Relaxed structures: P6/mmm SrAg5(11-21) on R-3c RhF3(01-12)

1 cell of SrAg5(11-21) on 2 of RhF3(01-12), with [1-213] along [20-2-1]; the film is strained by −1.1% and −2.0% in the plane and +1.7% along its normal. The learned potential PET-MAD placed the film on the substrate, for up to three pairs of terminations. DFT then relaxed up to 6 Å on each side of the interface, with the rest of the substrate held and the rest of the film rigid, and the same atoms of each slab alone.

The interface (25 Ag, 84 F, 28 Rh and 5 Sr atoms), relaxed in r2SCAN+rVV10:
142
Lattice="4.8371 5.3081 0 -4.8371 5.3081 0 0 0 50.4" pbc="T T F"
F -0.874 2.93 6.843
F -0.874 8.238 6.843
F 0.718 1.021 7.872
F -3.352 3.679 7.882
F 1.485 3.679 7.882
F 0.718 6.329 7.872
Rh -0.097 2.705 8.534
Rh -2.523 5.348 8.537
Rh 2.314 5.348 8.537
Rh -0.097 8.013 8.534
F -0.881 4.407 9.144
F 3.956 4.407 9.144
F -1.697 7.05 9.156
F 3.14 7.05 9.156
F 0.8 2.485 10.341
F -3.275 5.141 10.341
F 1.562 5.141 10.341
F 0.8 7.793 10.341
F -1.618 3.203 11.509
F -0.792 5.859 11.506
F 4.045 5.859 11.506
F -1.618 8.511 11.509
Rh 0.004 2.254 12.123
Rh -2.415 4.909 12.117
Rh 2.422 4.909 12.117
Rh 0.003 7.562 12.123
F 0.791 3.958 12.736
F -3.21 6.612 12.736
F 1.627 6.612 12.736
F 0.791 9.266 12.736
F -0.836 2.025 13.902
F -1.583 4.679 13.902
F 3.254 4.679 13.902
F -0.836 7.333 13.902
F 1.627 2.747 15.068
F -4.046 5.401 15.068
F 0.791 5.401 15.068
F 1.627 8.055 15.068
Rh 0 1.8 15.683
Rh -2.418 4.454 15.683
Rh 2.418 4.454 15.683
Rh 0 7.109 15.683
F -0.791 3.508 16.299
F -1.627 6.162 16.299
F 3.21 6.162 16.299
F -0.791 8.816 16.299
F 0.836 1.575 17.464
F -3.254 4.229 17.464
F 1.583 4.229 17.464
F 0.836 6.883 17.464
F -1.627 2.297 18.63
F -0.791 4.951 18.63
F 4.046 4.951 18.63
F -1.627 7.605 18.63
Rh 0 1.35 19.246
Rh -2.418 4.004 19.246
Rh 2.418 4.004 19.246
Rh 0 6.658 19.246
F 0.791 3.058 19.861
F -3.21 5.712 19.861
F 1.627 5.712 19.861
F 0.791 8.366 19.861
F -0.836 1.125 21.027
F -1.583 3.779 21.027
F 3.254 3.779 21.027
F -0.836 6.433 21.027
F 1.627 1.846 22.192
F -4.046 4.5 22.192
F 0.791 4.501 22.192
F 1.627 7.154 22.192
Rh 0 0.9 22.808
Rh -2.418 3.554 22.808
Rh 2.418 3.554 22.808
Rh 0 6.208 22.808
F -0.791 2.608 23.423
F -1.627 5.262 23.423
F 3.21 5.262 23.423
F -0.791 7.916 23.423
F 1.583 3.329 24.589
F -4.001 5.983 24.589
F 0.836 5.983 24.589
F 1.583 8.637 24.589
F -0.791 4.05 25.755
F -1.627 6.704 25.755
F 3.21 6.704 25.755
F -0.791 9.358 25.755
Rh 0.002 0.447 26.366
Rh -2.411 3.104 26.375
Rh 2.423 3.101 26.375
Rh 0.005 5.755 26.379
F 0.807 2.142 27.009
F -3.214 4.807 27
F 1.605 4.787 27.029
F 0.809 7.455 27.005
F -1.637 2.891 28.146
F 3.996 5.488 28.136
F -1.648 8.191 28.128
F -0.8 5.513 28.191
F 1.567 6.252 29.405
F 0.697 8.966 29.365
F -3.176 6.242 29.459
F 0.657 3.482 29.691
Rh -0.043 0.054 29.927
Rh -0.038 5.319 30
Rh 2.237 7.99 30.075
Rh -2.42 7.95 30.165
F -0.946 1.702 30.6
F 3.15 4.466 30.644
F -0.658 7.108 30.551
F -1.667 4.374 30.751
F -4.263 5.485 31.823
F 0.518 5.074 31.94
Sr 0.172 2.733 32.34
Ag 1.588 8.105 32.701
Ag -2.122 5.466 32.932
Ag 2.634 5.554 32.9
Ag -1.487 8.106 32.855
Ag 0.172 9.904 34.205
Sr 0.204 6.468 35.159
Ag -3.031 6.639 35.227
Ag -2.224 3.943 35.253
Ag 2.583 3.98 35.279
Ag 3.439 6.639 35.252
Ag 0.189 3.186 36.498
Ag -2.232 2.466 37.704
Sr -4.651 5.12 37.704
Ag -1.426 5.12 37.704
Ag 1.799 5.12 37.704
Ag -2.232 7.774 37.704
Ag 0.187 7.03 38.921
Ag -3.061 3.668 40.114
Ag -2.257 6.334 40.126
Ag 2.628 6.334 40.127
Ag -1.403 8.975 40.114
Sr 0.189 3.695 40.151
Ag 0.185 0.261 41.369
Ag -2.237 4.874 42.547
Ag 2.604 4.875 42.546
Sr 0.185 7.454 42.538
Ag -1.381 2.229 42.568
Ag 1.748 2.229 42.569
Ag 0.184 4.275 43.543

The strained slab of P6/mmm SrAg5(11-21) alone (25 Ag and 5 Sr atoms), relaxed in r2SCAN+rVV10:
30
Lattice="4.8371 5.3081 0 -4.8371 5.3081 0 0 0 24" pbc="T T F"
Ag -1.331 8.047 6.608
Ag 1.69 8.046 6.608
Sr 0.181 2.867 6.68
Ag -2.134 5.431 6.73
Ag 2.494 5.431 6.73
Ag 0.18 10.048 7.811
Ag -2.275 3.935 9.083
Ag 2.634 3.935 9.083
Ag -3.083 6.606 9.109
Sr 0.18 6.609 9.077
Ag 3.443 6.606 9.108
Ag 0.179 3.273 10.279
Ag -2.239 2.499 11.524
Sr -4.658 5.153 11.524
Ag -1.433 5.153 11.524
Ag 1.792 5.153 11.524
Ag -2.239 7.807 11.524
Ag 0.18 7.063 12.741
Ag -3.068 3.701 13.934
Ag -2.264 6.367 13.946
Ag 2.621 6.367 13.947
Ag -1.41 9.008 13.934
Sr 0.182 3.728 13.97
Ag 0.178 0.293 15.189
Ag -1.388 2.261 16.388
Ag 1.741 2.261 16.389
Ag -2.244 4.907 16.367
Ag 2.597 4.908 16.366
Sr 0.178 7.487 16.358
Ag 0.177 4.308 17.363

The interface (25 Ag, 84 F, 28 Rh and 5 Sr atoms), relaxed in r2SCAN+rVV10:
142
Lattice="4.8371 5.3081 0 -4.8371 5.3081 0 0 0 50.4" pbc="T T F"
F -0.874 2.93 7.07
F -0.874 8.238 7.07
F 0.718 1.021 8.1
F -3.352 3.679 8.11
F 1.485 3.679 8.11
F 0.718 6.329 8.1
Rh -0.097 2.705 8.762
Rh -2.523 5.348 8.765
Rh 2.314 5.348 8.765
Rh -0.097 8.013 8.762
F -0.881 4.407 9.371
F 3.956 4.407 9.371
F -1.697 7.05 9.384
F 3.14 7.05 9.384
F 0.8 2.485 10.569
F -3.275 5.141 10.569
F 1.562 5.141 10.569
F 0.8 7.793 10.569
F -1.618 3.203 11.737
F -0.792 5.859 11.733
F 4.045 5.859 11.733
F -1.618 8.511 11.737
Rh -2.415 4.909 12.344
Rh 2.422 4.909 12.344
Rh 0.004 2.254 12.35
Rh 0.003 7.562 12.35
F 0.791 3.958 12.964
F -3.21 6.612 12.964
F 1.627 6.612 12.964
F 0.791 9.266 12.964
F -0.836 2.025 14.129
F -1.583 4.679 14.129
F 3.254 4.679 14.129
F -0.836 7.333 14.129
F 1.627 2.747 15.295
F -4.046 5.401 15.295
F 0.791 5.401 15.295
F 1.627 8.055 15.295
Rh 0 1.8 15.911
Rh -2.418 4.454 15.911
Rh 2.418 4.454 15.911
Rh 0 7.109 15.911
F -0.791 3.508 16.526
F -1.627 6.162 16.526
F 3.21 6.162 16.526
F -0.791 8.816 16.526
F 0.836 1.575 17.692
F -3.254 4.229 17.692
F 1.583 4.229 17.692
F 0.836 6.883 17.692
F -1.627 2.297 18.858
F -0.791 4.951 18.858
F 4.046 4.951 18.858
F -1.627 7.605 18.858
Rh 0 1.35 19.473
Rh -2.418 4.004 19.473
Rh 2.418 4.004 19.473
Rh 0 6.658 19.473
F 0.791 3.058 20.089
F -3.21 5.712 20.089
F 1.627 5.712 20.089
F 0.791 8.366 20.089
F -0.836 1.125 21.254
F -1.583 3.779 21.254
F 3.254 3.779 21.254
F -0.836 6.433 21.254
F 1.627 1.846 22.42
F -4.046 4.5 22.42
F 0.791 4.501 22.42
F 1.627 7.154 22.42
Rh 0 0.9 23.035
Rh -2.418 3.554 23.035
Rh 2.418 3.554 23.035
Rh 0 6.208 23.035
F -0.791 2.608 23.651
F -1.627 5.262 23.651
F 3.21 5.262 23.651
F -0.791 7.916 23.651
F 1.583 3.329 24.817
F -4.001 5.983 24.817
F 0.836 5.983 24.817
F 1.583 8.637 24.817
F -0.791 4.05 25.982
F -1.627 6.704 25.982
F 3.21 6.704 25.982
F -0.791 9.358 25.982
Rh 0.004 0.444 26.608
Rh -2.41 3.1 26.595
Rh 2.427 3.099 26.604
Rh 0.004 5.753 26.6
F 0.81 2.144 27.232
F 1.63 4.808 27.218
F 0.809 7.453 27.23
F -3.229 4.785 27.252
F -1.6 2.886 28.323
F -0.831 5.486 28.391
F 4.033 5.497 28.417
F -1.62 8.174 28.373
F 0.765 3.675 29.537
F -3.245 6.227 29.609
F 1.649 6.238 29.608
F 0.688 8.732 29.846
Rh -0.01 5.347 30.177
Rh 0.007 10.557 30.208
Rh 2.266 2.665 30.298
Rh 2.448 7.908 30.333
F -0.658 1.715 30.753
F -1.584 4.359 30.949
F -0.995 6.927 30.935
F 3.229 4.316 30.996
F -4.114 4.973 32.062
F 0.722 5.484 32.07
Ag 0.518 2.987 32.368
Sr 0.428 7.919 32.473
Ag -1.62 4.263 33.6
Ag 2.567 4.271 33.605
Ag -2.516 6.825 33.606
Ag 3.377 6.863 33.587
Ag -4.392 5.053 34.751
Ag -1.057 8.232 35.789
Ag 2.004 8.246 35.787
Sr 0.477 3.001 35.915
Ag -1.952 5.599 36.014
Ag 2.895 5.596 36.019
Ag 0.48 6.414 37.214
Ag -1.129 4.452 38.386
Ag 2.095 4.452 38.386
Ag -1.936 7.106 38.386
Ag 2.901 7.106 38.386
Sr 0.483 9.76 38.386
Ag 0.483 2.544 39.61
Ag -1.949 3.23 40.831
Ag 2.915 3.229 40.832
Ag -2.768 5.887 40.781
Sr 0.484 5.906 40.798
Ag 3.731 5.888 40.784
Ag 0.482 9.329 42.074
Sr 0.486 2.133 43.161
Ag -1.831 4.728 43.187
Ag 2.795 4.728 43.189
Ag -0.999 7.327 43.268
Ag 1.962 7.324 43.267

The strained slab of P6/mmm SrAg5(11-21) alone (25 Ag and 5 Sr atoms), relaxed in r2SCAN+rVV10:
30
Lattice="4.8371 5.3081 0 -4.8371 5.3081 0 0 0 24" pbc="T T F"
Ag 0.503 3.507 6.603
Sr 0.503 6.73 7.546
Ag -1.093 1.476 7.571
Ag -1.901 4.129 7.647
Ag 2.907 4.129 7.648
Ag -2.739 6.785 7.571
Ag -4.334 4.847 8.791
Sr 0.503 2.972 9.94
Ag -1.959 5.604 10.06
Ag 2.965 5.604 10.06
Ag -1.089 8.236 10.058
Ag 2.095 8.236 10.057
Ag 0.504 6.278 11.232
Ag -1.108 4.378 12.481
Ag 2.116 4.378 12.481
Ag -1.915 7.032 12.481
Ag 2.923 7.032 12.481
Sr 0.504 9.686 12.481
Ag 0.505 2.471 13.704
Ag -1.928 3.156 14.925
Ag -2.746 5.813 14.875
Sr 0.505 5.832 14.892
Ag 3.752 5.815 14.878
Ag -1.901 8.464 14.926
Ag 0.504 9.255 16.168
Sr 0.507 2.06 17.255
Ag -1.81 4.654 17.281
Ag 2.816 4.654 17.283
Ag -0.978 7.254 17.363
Ag 1.983 7.25 17.362
